Relaxed structures from a DFT study of these cases:
- bulk polar (Pca21) Hf0.5Zr0.5O2; ordered alloy, stress-free
- bulk bcc Mo; stress-free
- a shorted capacitor of polar (Pca21) Hf0.5Zr0.5O2 (001) between Mo(110) electrodes; 6 cation planes thick, ordered alloy, bcc Mo strained to fit the film, abrupt single-domain model

They can include metastable forms, forms that only their symmetry keeps from distorting, and reference structures, such as a clean host or a free molecule. Many lattices were held, and may come from another functional. Learned potentials proposed many of the starting structures, and made any amorphous part.

A periodic stack of film and electrode (18 Hf, 55 Mo, 72 O and 18 Zr atoms), relaxed in r2SCAN+rVV10 with its third lattice vector free:
163
Lattice="5.2453 0 0 0.0046 15.1053 0 1.4516 2.6356 26.6043" pbc="T T T"
Hf 5.122 5 0.046
O 0.793 1.587 0.577
O 3.408 5.987 0.636
O 3.408 11.034 0.67
O 3.471 0.969 0.771
O 0.835 6.593 0.819
O 0.783 11.621 0.756
O 1.433 3.956 1.088
O 4.067 3.605 1.198
O 4.028 8.588 1.151
O 1.388 9.071 1.168
O 4.028 13.618 1.181
O 1.385 14.109 1.183
Hf 0.184 2.571 2.422
Zr 2.771 4.998 2.446
Zr 2.791 10.041 2.449
Hf 0.18 7.68 2.482
Hf 0.184 12.691 2.469
Zr 2.813 15.015 2.5
O 1.943 1.639 3.126
O 4.584 0.919 3.202
O 4.538 5.986 3.168
O 1.924 6.68 3.214
O 4.554 11.025 3.225
O 1.931 11.706 3.227
O 3.837 3.616 3.698
O 1.188 3.983 3.661
O 3.851 8.661 3.722
O 1.22 9.041 3.729
O 3.877 13.66 3.741
O 1.23 14.055 3.741
Zr 2.457 2.622 4.975
Hf 5.07 4.964 4.965
Zr 2.461 7.65 5.012
Hf 5.089 9.999 4.996
Zr 2.478 12.691 5.036
Hf 5.093 15.031 5.014
O 3.297 0.883 5.633
O 0.681 1.649 5.66
O 3.317 5.935 5.665
O 0.668 6.683 5.68
O 3.369 10.997 5.768
O 0.717 11.666 5.774
O 4.024 3.591 6.238
O 1.38 4.015 6.223
O 4.048 8.644 6.277
O 1.398 9.035 6.283
O 4.047 13.656 6.277
O 1.398 14.06 6.269
Hf 5.426 2.652 7.5
Zr 2.8 4.963 7.523
Hf 5.425 7.647 7.524
Zr 2.805 9.983 7.543
Hf 5.445 12.703 7.544
Zr 2.807 15.087 7.524
O 4.628 0.885 8.106
O 1.972 1.725 8.103
O 1.967 6.736 8.126
O 4.582 5.935 8.163
O 1.954 11.709 8.226
O 4.494 11.094 8.497
O 3.878 3.568 8.78
O 1.226 4.036 8.784
O 3.888 8.641 8.82
O 1.242 9.051 8.841
O 3.926 13.685 8.785
O 1.28 14.056 8.779
Hf 5.021 4.951 10.049
Zr 2.588 12.69 10.019
Hf 5.073 15.079 10.001
Zr 2.399 2.663 10.055
Zr 2.411 7.566 10.06
Hf 5.092 9.909 10.111
O 0.616 1.7 10.547
O 3.234 15.965 10.474
O 3.198 5.82 10.55
O 0.588 6.709 10.641
O 1.073 11.48 10.76
O 1.381 13.963 11.204
O 3.907 8.616 11.325
O 3.844 11.235 11.337
O 3.923 3.538 11.352
O 1.217 4.059 11.363
O 4.022 13.755 11.384
O 1.328 8.947 11.468
Hf 5.459 12.579 12.307
Hf 5.359 2.62 12.543
Zr 2.709 15.157 12.479
Zr 2.753 4.78 12.64
Hf 5.307 7.655 12.61
Zr 2.771 9.901 12.64
O 2.027 1.938 12.807
O 4.602 15.904 12.896
O 4.092 6.167 13.025
O 1.455 6.316 13.384
O 1.665 11.455 13.383
O 1.158 14.017 13.628
Mo 2.021 2.261 14.95
Mo 5.936 10.299 15.017
Mo 4.739 15.929 15.001
Mo 4.344 3.551 15.13
Mo 1.423 4.917 15.108
Mo 4.006 6.286 15.138
Mo 1.303 7.666 15.107
Mo 3.683 9 15.126
Mo 3.03 11.794 15.111
Mo 5.268 13.13 15.247
Mo 2.428 14.525 15.25
Mo 5.844 2.843 17.217
Mo 1.051 15.245 17.242
Mo 3.44 16.608 17.222
Mo 2.962 4.229 17.251
Mo 5.386 5.614 17.258
Mo 2.528 6.974 17.276
Mo 4.941 8.338 17.278
Mo 2.063 9.732 17.25
Mo 4.461 11.063 17.262
Mo 1.564 12.418 17.263
Mo 3.94 13.836 17.275
Mo 2.028 2.181 19.41
Mo 4.405 3.541 19.426
Mo 1.548 4.894 19.438
Mo 3.954 6.277 19.448
Mo 1.112 7.666 19.446
Mo 3.008 11.763 19.445
Mo 5.382 13.139 19.439
Mo 2.491 14.52 19.43
Mo 4.873 15.914 19.413
Mo 3.482 9.025 19.468
Mo 5.859 10.385 19.454
Mo 5.828 2.86 21.623
Mo 2.983 4.234 21.639
Mo 5.373 5.561 21.649
Mo 2.492 6.926 21.613
Mo 4.878 8.314 21.645
Mo 3.929 13.82 21.588
Mo 6.353 15.211 21.583
Mo 3.473 16.567 21.581
Mo 2.055 9.751 21.677
Mo 4.42 11.098 21.661
Mo 1.541 12.452 21.669
Mo 4.867 15.789 23.632
Mo 2.129 17.315 23.64
Mo 6.382 7.651 23.725
Mo 3.568 8.976 23.675
Mo 5.34 13.233 23.717
Mo 3.889 6.155 23.823
Mo 2.997 11.946 23.85
Mo 2.437 14.507 23.84
Mo 4.451 3.431 23.866
Mo 1.407 4.754 23.892
Mo 5.84 10.286 23.899
O 2.8 7.606 25.091
O 5.599 6.339 25.218
O 4.842 11.819 25.22
O 2.088 10.977 25.435
O 2.165 16.088 25.354
O 4.765 16.948 25.384
Zr 3.895 10.29 26.534
Zr 3.878 15.344 26.538
Hf 6.512 17.622 26.516
Zr 4.029 5.17 26.582
Hf 6.526 12.639 26.558
